Relaxed structures: amorphous Ge23Sb18Si18Se41

A learned potential made each cell by melting and quenching, and DFT then relaxed it at 0 K.

A cell of the glass, with its volume free (23 Ge, 18 Sb, 41 Se and 18 Si atoms), relaxed in r2SCAN+rVV10:
100
Lattice="14.1409 0 0 0 14.1409 0 0 0 14.1409" pbc="T T T"
Sb 3.518 9.747 0.058
Se 3.199 2.324 0.196
Se 3.468 6.16 0.513
Si 12.315 10.834 0.467
Ge 3.446 12.352 0.91
Si 11.209 8.998 1.385
Ge 1.109 13.197 1.4
Se 8.97 9.393 1.514
Se 7.85 0.725 1.606
Si 2.912 4.167 1.574
Se 5.517 8.952 1.553
Se 12.114 1.22 1.88
Ge 1.454 9.543 1.851
Si 7.095 12.705 1.914
Sb 0.366 4.278 2.136
Se 0.3 7.33 2.068
Se 7.396 5.908 2.277
Sb 13.52 11.488 2.624
Sb 0.56 1.37 2.746
Ge 4.845 12.629 2.94
Ge 5.172 6.57 3.068
Ge 8.725 11.25 3.057
Si 12.525 8.068 3.194
Ge 5.09 10.277 3.531
Se 3.348 1.364 3.643
Ge 4.015 3.679 3.719
Sb 10.975 12.677 3.724
Si 7.911 1.459 3.755
Se 9.597 3.029 3.787
Se 2.903 9.036 3.919
Se 11.401 6.267 3.95
Si 7.998 6.454 4.43
Ge 6.273 2.994 4.678
Ge 9.794 8.063 4.731
Ge 0.144 4.652 4.902
Ge 13.299 9.372 5.141
Sb 7.286 10.114 5.068
Se 1.363 12.343 5.084
Si 8.265 4.288 5.205
Ge 4.614 13.816 5.286
Se 5.992 7.001 5.394
Se 8.543 14.055 5.354
Sb 0.025 2.014 5.513
Sb 2.744 5.152 5.505
Si 1.506 10.07 5.462
Ge 11.963 11.367 5.886
Ge 6.722 12.576 5.978
Sb 11.687 1.033 6.397
Se 5.498 1.83 6.652
Ge 2.823 13.159 6.92
Se 13.015 7.72 7.033
Se 9.511 4.257 7.212
Se 10.042 10.52 7.184
Ge 1.742 1.224 7.401
Se 2.571 9.508 7.391
Ge 13.198 12.961 7.419
Sb 10.165 7.808 7.476
Sb 3.376 3.324 7.565
Se 7.278 8.442 8.211
Si 7.091 12.402 8.367
Ge 1.538 11.598 8.515
Se 6.069 5.135 8.912
Se 8.993 13.574 8.922
Sb 0.773 4.584 9.022
Si 8.305 4.473 9.134
Sb 11.909 1.602 9.173
Sb 14.068 8.975 9.179
Si 10.223 11.676 9.249
Se 5.241 13.465 9.199
Si 7.292 10.326 9.533
Sb 12.104 4.452 9.648
Sb 0.478 0.727 9.732
Se 12.3 12.21 9.727
Se 7.914 2.471 10.223
Ge 1.202 6.815 10.391
Ge 6.952 7.125 10.412
Se 11.953 8.18 10.524
Se 9.183 5.975 10.552
Se 4.27 2.186 10.795
Si 6.036 3.615 10.761
Se 9.173 10.425 10.835
Se 3.579 6.987 10.926
Se 5.554 9.947 10.943
Se 2.252 11.625 10.878
Ge 0.768 2.985 11.146
Ge 4.538 12.111 11.07
Si 2.862 3.289 12.274
Se 11.251 1.444 12.401
Sb 12.677 3.732 12.454
Si 3.854 5.387 12.53
Se 0.323 6.402 12.604
Si 12.844 8.035 12.589
Se 6.108 4.859 12.656
Se 13.879 10.024 13.123
Sb 5.063 13.624 13.256
Se 0.259 13.813 13.377
Se 11.17 7.304 13.946
Se 6.927 11.938 13.898
Se 10.891 12.45 13.854
Si 12.252 0.196 13.995

A cell of the glass, with its volume free (23 Ge, 18 Sb, 41 Se and 18 Si atoms), relaxed in r2SCAN+rVV10:
100
Lattice="14.2076 0 0 0 14.2076 0 0 0 14.2076" pbc="T T T"
Se 4.079 1.292 0.038
Sb 8.625 2.924 0.116
Sb 7.228 8.973 0.148
Si 9.746 11.463 0.129
Si 2.422 13.913 0.087
Se 11.181 9.688 0.333
Sb 7.258 0.486 0.698
Ge 9.613 7.917 0.725
Si 10.798 13.477 0.775
Sb 4.011 6.833 0.98
Ge 5.246 4.476 1.054
Se 7.94 11.112 1.489
Ge 12.828 12.542 1.531
Sb 0.928 3.404 1.723
Ge 3.546 2.901 1.754
Sb 0.553 9.019 1.772
Se 2.398 12.703 2.041
Se 9.39 0.197 2.273
Se 11.609 3.407 2.508
Ge 7.383 3.962 2.517
Sb 5.997 8.094 2.613
Sb 12.954 6.946 2.771
Si 0.364 13.492 2.845
Ge 10.162 7.046 2.988
Ge 12.454 10.743 3.243
Sb 2.415 7.325 3.324
Ge 9.742 4.614 3.439
Ge 0.632 1.545 3.633
Ge 0.694 5.276 3.614
Se 5.6 12.099 3.842
Se 6.646 2.078 3.902
Ge 4.133 10.053 3.898
Ge 4.326 2.723 4.096
Ge 6.568 5.815 4.06
Sb 9.772 11.248 4.308
Se 13.975 12.162 4.604
Sb 12.498 2.235 4.699
Se 4.337 5.077 4.774
Ge 10.128 8.694 4.901
Sb 12.777 8.302 5.292
Sb 2.467 1.409 5.647
Ge 13.883 4.307 5.697
Si 9.933 4.877 5.827
Se 5.369 8.863 5.854
Ge 6.743 11.126 5.875
Ge 7.888 6.08 6.225
Se 2.55 11.056 6.232
Sb 4.503 12.838 6.304
Sb 12.113 5.931 6.847
Se 10.866 14.006 6.761
Se 9.677 2.855 6.862
Ge 10.264 11.729 6.915
Sb 8.631 8.462 7.148
Se 2.432 7.455 7.215
Sb 1.743 3.706 7.294
Si 3.671 9.384 7.299
Se 6.776 0.879 7.5
Se 0.165 13.599 7.505
Se 6.487 4.836 7.755
Si 7.707 2.958 8.005
Se 13.932 10.008 8.392
Si 12.37 14.099 8.458
Se 8.319 11.788 8.568
Ge 11.621 10.661 8.724
Se 3.524 14.061 8.931
Sb 10.725 8.101 9.183
Si 7.567 13.825 9.246
Se 12.403 1.992 9.336
Ge 0.615 2.244 9.332
Se 4.436 9.948 9.384
Si 1.376 14.188 9.366
Si 2.11 7.223 9.454
Se 0.034 6.303 9.753
Se 11.798 12.612 10.141
Si 7.975 2.907 10.317
Se 3.416 5.688 10.546
Si 2.521 9.277 10.472
Si 0.537 10.487 10.485
Se 9.147 0.843 10.56
Se 9.631 4.482 10.615
Se 8.774 8.298 10.919
Se 6.041 13.331 10.865
Se 5.944 2.885 11.337
Si 1.31 5.25 11.326
Ge 0.677 12.776 11.279
Se 0.945 3.066 11.583
Si 8.901 6.255 11.905
Se 13.565 9.33 12.112
Se 9.04 11.508 12.172
Ge 7.919 13.619 12.378
Se 2.809 12.596 12.506
Se 6.734 6.23 12.587
Se 3.089 8.968 12.681
Se 11.412 0.435 13.105
Si 6.549 4.026 13.27
Ge 13.398 13.192 13.312
Se 0.766 6.024 13.436
Si 0.995 8.324 13.409
Se 10.42 6.082 13.588
Se 0.505 0.862 14.066

A cell of the glass, with its volume free (23 Ge, 18 Sb, 41 Se and 18 Si atoms), relaxed in r2SCAN+rVV10:
100
Lattice="14.3524 0 0 0 14.3524 0 0 0 14.3524" pbc="T T T"
Se 4.82 8.68 0.268
Se 11.544 9.431 0.347
Ge 11.166 1.169 0.534
Ge 10.061 13.321 0.465
Ge 7.596 13.476 0.469
Se 2.366 5.719 0.705
Sb 2.806 11.488 0.726
Si 4.54 6.458 0.785
Se 4.828 1.896 1.029
Sb 13.422 12.561 1.742
Se 0.315 1.703 1.904
Se 8.38 2.551 2.52
Sb 12.298 2.579 2.524
Sb 10.757 11.7 2.491
Si 6.355 1.391 2.632
Se 6.67 13.483 2.684
Se 5.574 6.016 2.775
Si 1.838 6.127 2.903
Si 1.303 11.752 2.863
Sb 14.344 7.948 3.29
Se 10.27 7.004 3.573
Se 2.638 13.519 3.579
Se 3.912 9.203 3.688
Si 1.071 0.789 3.888
Si 3.794 6.878 3.93
Si 1.719 9.734 4.096
Sb 0.608 4.247 4.224
Se 8.137 9.921 4.503
Sb 9.849 13.537 4.489
Ge 11.842 0.93 4.609
Se 5.563 2.221 4.593
Se 2.274 2.393 4.948
Ge 7.868 2.773 4.876
Se 11.935 10.067 4.914
Si 10.073 8.775 5.011
Se 13.853 14.128 5.19
Si 9.859 5.906 5.561
Se 7.768 5.049 5.715
Se 11.667 4.609 5.989
Se 3.846 6.159 6.077
Ge 1.494 5.587 6.305
Sb 14.089 7.648 6.266
Ge 11.407 12.09 6.331
Ge 11.108 2.305 6.538
Ge 8.857 1.346 6.607
Se 1.716 9.428 6.555
Si 7.643 10.62 6.638
Se 6.533 12.586 6.552
Se 9.937 7.679 7.011
Se 6.232 8.972 7.492
Se 9.618 10.996 7.797
Se 1.622 12.963 7.757
Sb 4.833 1.283 7.924
Ge 8.459 13.423 7.857
Ge 1.71 4.031 8.199
Sb 7.441 2.523 8.577
Se 13.029 10.283 8.585
Ge 1.016 10.835 8.637
Ge 12.181 1.928 8.721
Sb 4.279 3.945 8.858
Ge 0.294 2.14 9.112
Se 11.575 14.002 9.24
Se 13.2 6.323 9.312
Ge 1.435 0.013 9.723
Si 6.652 9.023 9.724
Si 0.716 5.149 9.992
Sb 7.436 0.239 10.34
Se 11.092 3.424 10.271
Se 8.15 7.385 10.251
Ge 3.764 0.611 10.367
Se 7.209 11.131 10.397
Se 4.748 8.316 10.82
Si 12.996 9.834 10.813
Se 10.973 8.757 10.92
Ge 10.007 0.01 11.052
Se 1.865 6.761 11.142
Ge 13.996 7.62 11.176
Sb 2.218 10.874 11.16
Se 0.389 3.267 11.263
Sb 3.917 2.97 11.562
Ge 0.615 12.971 11.637
Si 10.983 1.958 12.014
Sb 6.788 2.541 11.999
Ge 12.854 11.781 12.218
Sb 4.415 13.186 12.286
Si 8.105 8.247 12.389
Ge 8.536 10.675 12.418
Ge 10.43 12.413 12.515
Si 5.833 7.796 12.781
Si 11.307 7.889 13.042
Se 12.866 1.272 13.137
Se 13.06 6.47 13.08
Se 5.673 5.565 13.367
Ge 5.966 0.64 13.643
Se 9.735 2.777 13.735
Se 9.364 6.86 13.683
Sb 1.331 9.474 13.684
Sb 2.01 13.945 13.727
Si 13.446 10.712 14.256
Se 7.152 11.162 14.331

A cell of the glass, with its volume free (23 Ge, 18 Sb, 41 Se and 18 Si atoms), relaxed in r2SCAN+rVV10:
100
Lattice="14.113 0 0 0 14.113 0 0 0 14.113" pbc="T T T"
Ge 6.884 11.754 0.001
Sb 13.688 10.15 0.183
Si 4.806 13.059 0.151
Se 3.816 9.39 0.287
Se 0.247 7.617 0.357
Ge 12.19 4.395 0.45
Si 0.025 0.923 0.592
Sb 10.744 10.06 0.64
Se 8.584 13.355 0.71
Si 5.738 8.504 1.161
Se 12.249 13.852 1.186
Sb 9.991 3.146 1.278
Ge 7.231 1.079 1.487
Ge 10.666 7.562 1.626
Se 7.377 10.003 1.641
Ge 9.005 5.68 1.76
Se 5.114 0.138 2.085
Si 12.99 7.072 2.114
Se 5.835 4.06 2.242
Se 1.422 1.673 2.254
Se 1.947 11.905 2.397
Se 13.418 4.859 2.475
Se 3.212 6.629 2.832
Si 5.253 7.595 3.232
Ge 7.056 5.899 3.337
Si 11.646 0.155 3.407
Si 1.489 13.797 3.509
Ge 8.207 1.372 3.766
Sb 4.141 2.91 3.841
Se 13.655 8.389 3.828
Se 9.868 8.473 3.927
Sb 10.583 2.506 4.001
Se 10.462 12.373 3.988
Si 13.61 0.048 4.666
Si 3.371 5.285 4.675
Se 5.102 9.199 4.839
Si 11.742 8.029 5.042
Si 8.756 13.512 5.033
Se 1.237 5.231 5.447
Se 6.961 12.194 5.416
Se 2.911 13.897 5.369
Se 13.901 2.215 5.457
Sb 6.503 2.355 5.516
Ge 7.142 4.901 5.566
Se 11.859 5.966 6.132
Ge 4.99 5.781 6.31
Se 13.485 12.607 6.317
Si 5.53 8.019 6.804
Se 12.077 9.382 6.828
Se 7.871 8.176 7.014
Si 1.493 13.118 7.052
Ge 9.413 0.338 7.199
Ge 8.321 2.518 7.601
Ge 13.745 1.948 7.793
Sb 8.551 5.288 7.802
Ge 1.532 5.368 7.834
Si 12.6 7.392 7.801
Se 2.517 11.265 7.862
Sb 3.898 4.064 8.031
Sb 6.169 12.203 7.975
Se 0.727 7.578 8.287
Se 9.759 10.957 8.488
Sb 4.805 0.611 8.572
Se 4.474 8.664 8.573
Se 1.301 0.552 8.76
Sb 11.451 1.029 8.825
Si 8.561 12.862 8.762
Se 13.862 4.054 8.852
Ge 7.583 9.763 8.912
Ge 6.693 2.236 9.368
Se 11.283 7.086 9.615
Sb 6.065 4.828 9.746
Se 13.339 10.541 9.812
Sb 10.554 3.353 10.421
Sb 1.651 11.238 10.393
Ge 3.55 0.325 11.072
Se 2.313 8.805 11.201
Se 4.95 11.391 11.23
Sb 11.805 13.558 11.196
Se 3.072 2.836 11.29
Sb 8.926 13.275 11.29
Sb 13.152 6.788 11.429
Sb 8.268 1.951 11.478
Se 6.217 8.144 11.765
Ge 7.404 10.832 11.79
Ge 12.765 9.41 11.874
Se 9.292 5.689 12.103
Si 4.3 9.424 12.123
Se 10.376 9.721 12.181
Ge 4.958 3.836 12.267
Se 5.504 0.389 12.594
Ge 11.234 1.769 12.646
Se 1.048 13.927 13.062
Se 13.577 2.755 13.34
Se 3.97 5.743 13.322
Ge 11.317 6.47 13.351
Si 5.987 6.804 13.648
Ge 6.985 2.955 13.695
Si 7.818 5.325 13.826
Ge 2.483 12.055 14.044

A cell of the glass, with its volume free (23 Ge, 18 Sb, 41 Se and 18 Si atoms), relaxed in r2SCAN+rVV10:
100
Lattice="14.1335 0 0 0 14.1335 0 0 0 14.1335" pbc="T T T"
Si 4.398 8.618 0.116
Se 5.642 3.026 0.156
Se 1.713 11.726 0.385
Si 11.234 5.151 0.476
Si 1.315 13.986 0.468
Ge 1.927 5.35 0.749
Se 11.292 11.197 0.806
Se 5.189 6.627 0.902
Si 9.683 12.83 0.965
Se 0.263 3.512 1.246
Si 9.384 6.334 1.274
Se 7.599 11.924 1.332
Se 2.925 1.076 1.539
Sb 0.567 7.776 1.616
Se 13.679 14.042 1.931
Se 4.189 9.996 2
Se 8.1 4.704 2.29
Si 12.755 4.693 2.261
Se 9.675 0.345 2.548
Ge 0.633 11.99 2.483
Se 9.872 8.102 2.675
Sb 6.812 9.041 2.888
Si 4.319 6.653 3.048
Ge 2.675 8.406 3.127
Se 3.493 4.564 3.24
Si 7.895 13.203 3.224
Se 5.925 0.201 3.589
Sb 13.411 10.073 3.63
Ge 13.839 6.31 3.657
Se 11.496 3.44 3.885
Si 9.363 4.572 4.16
Se 5.965 7.179 4.523
Sb 2.473 12.317 4.52
Se 0.673 1.647 4.738
Ge 1.701 5.174 4.794
Ge 6.575 10.789 4.995
Se 8.628 12.076 5.039
Si 5.096 12.727 5.013
Sb 9.548 7.028 5.147
Sb 1.658 9.655 5.306
Sb 12.507 12.509 5.265
Se 8.306 3.1 5.473
Sb 12.367 7.012 5.801
Ge 0.665 13.694 5.987
Si 1.671 3.185 6.099
Ge 12.01 4.44 6.242
Se 2.674 6.657 6.443
Sb 4.127 2.676 6.58
Sb 11.257 0.899 6.748
Se 6.162 9.709 7.062
Se 5.333 13.465 7.147
Ge 10.453 9.727 7.31
Ge 9.919 3.489 7.387
Sb 13.023 10.608 7.354
Ge 4.21 5.114 7.508
Ge 13.962 3.662 7.559
Se 8.901 5.798 7.964
Si 5.129 11.424 8.27
Se 9.203 11.568 8.344
Se 6.897 2.892 8.446
Ge 2.798 10.61 8.508
Ge 13.156 1.615 8.55
Ge 6.569 5.278 8.584
Si 10.471 13.423 8.6
Sb 0.887 13.873 8.7
Se 13.754 5.493 9.12
Ge 12.673 12.521 9.14
Se 11.534 8.287 9.214
Se 3.859 8.485 9.456
Sb 3.16 2.324 9.679
Se 9.096 0.506 9.942
Ge 10.014 2.755 9.917
Sb 3.179 5.148 10.179
Se 6.181 11.831 10.24
Sb 5.836 1.592 10.376
Ge 4.181 13.217 10.764
Sb 12.339 2.084 11.033
Se 2.428 11.28 10.986
Sb 5.801 5.91 11.113
Si 11.622 9.343 11.137
Si 13.425 4.469 11.182
Sb 9.4 6.366 11.495
Si 3.715 9.462 11.467
Se 12.812 11.428 11.476
Se 9.555 10.126 11.749
Ge 8.999 3.778 11.985
Ge 6.507 3.513 12.094
Ge 2.384 2.298 12.262
Ge 1.434 4.553 12.443
Ge 11.919 5.973 12.439
Se 0.841 0.449 12.476
Se 12.841 8.204 12.681
Se 5.651 9.724 12.714
Si 10.822 11.7 12.747
Se 2.517 8.253 13.026
Se 9.804 13.708 12.997
Se 5.033 13.611 13.08
Si 4.08 1.444 13.719
Se 8.231 7.221 13.691
Se 10.382 3.114 13.921

A cell of the glass, with its volume free (23 Ge, 18 Sb, 41 Se and 18 Si atoms), relaxed in r2SCAN+rVV10:
100
Lattice="14.3684 0 0 0 14.3684 0 0 0 14.3684" pbc="T T T"
Se 14.28 11.844 0.038
Se 13.276 8.404 0.101
Ge 7.213 3.598 0.189
Se 4.148 4.202 0.161
Se 6.115 1.223 0.392
Si 3.364 6.365 0.42
Se 10.079 6.283 0.783
Se 5.226 7.52 1.014
Ge 8.376 0.151 1.162
Sb 6.963 11.771 1.491
Se 9.316 2.504 1.577
Sb 4.518 9.991 1.654
Se 1.627 6.407 1.923
Si 13.178 12.324 1.929
Se 11.477 13.805 1.893
Se 3.819 13.791 2.375
Si 5.207 1.261 2.515
Sb 9.226 10.284 2.502
Sb 4.048 3.639 2.872
Se 12.661 10.491 3.195
Sb 7.819 7.94 3.431
Se 1.689 2.432 3.474
Se 0.175 13.29 3.621
Si 8.354 2.649 3.699
Se 6.932 4.389 3.875
Ge 2.352 0.257 4.024
Ge 5.669 9.403 3.951
Se 1.615 9.627 3.953
Ge 7.218 12.805 3.972
Ge 6.79 0.833 4.268
Si 0.059 11.137 4.487
Se 10.37 2.774 4.74
Sb 9.646 12.032 4.785
Se 4.257 7.747 5.213
Ge 6.131 11.248 5.5
Sb 4.595 3.735 6.062
Ge 8.076 8.231 6.059
Ge 5.294 1.124 6.307
Ge 3.203 14.044 6.307
Sb 2.509 9.471 6.4
Se 0.412 3.943 6.55
Se 9.693 6.448 6.473
Ge 3.992 11.696 6.523
Se 13.852 7.59 6.625
Ge 8.272 10.667 6.646
Se 14.174 11.284 6.719
Ge 9.669 2.706 7.022
Ge 5.877 7.55 7.111
Sb 13.428 13.853 7.08
Sb 8.831 0.194 7.34
Si 8.512 4.831 7.583
Si 6.161 5.153 7.644
Ge 2.512 3.806 7.755
Si 0.183 5.783 7.858
Se 11.836 2.694 8.049
Ge 1.513 14.168 8.198
Sb 6.427 0.774 8.72
Si 12.995 8.07 8.705
Se 11.038 9.238 8.651
Se 2.274 5.967 8.776
Ge 4.277 11.363 8.932
Ge 8.53 11.27 9.033
Ge 1.878 1.987 9.323
Sb 4.784 8.713 9.295
Ge 6.38 12.484 9.359
Ge 12.338 13.021 9.356
Se 13 5.953 9.546
Se 9.152 5.295 9.732
Se 5.46 4.728 9.809
Sb 7.602 8.898 9.871
Sb 9.937 13.977 9.929
Se 14.251 9.5 9.987
Si 12.263 10.699 9.957
Sb 1.971 12.379 10.148
Sb 10.785 2.352 10.426
Se 0.182 3.077 10.683
Se 3.737 1.716 10.949
Si 7.414 4.674 11.052
Ge 13.927 13.725 11.09
Si 12.982 1.497 11.48
Se 10.813 7.142 11.881
Si 2.965 14.058 11.921
Sb 6.735 12.57 12.011
Se 11.373 10.887 12.097
Se 7.606 2.745 12.183
Sb 6.35 9.727 12.255
Se 7.051 6.323 12.627
Ge 2.08 2.856 12.713
Si 12.737 12.592 12.82
Se 2.237 7.079 12.916
Se 4.389 12.819 13.155
Si 9.039 7.235 13.326
Se 9.39 14.239 13.286
Se 1.659 0.581 13.562
Se 13.479 5.027 13.734
Se 12.612 1.867 13.759
Si 11.911 6.685 13.825
Se 8.429 9.349 13.868
Si 11.531 14.227 13.991
Si 0.475 6.762 14.345
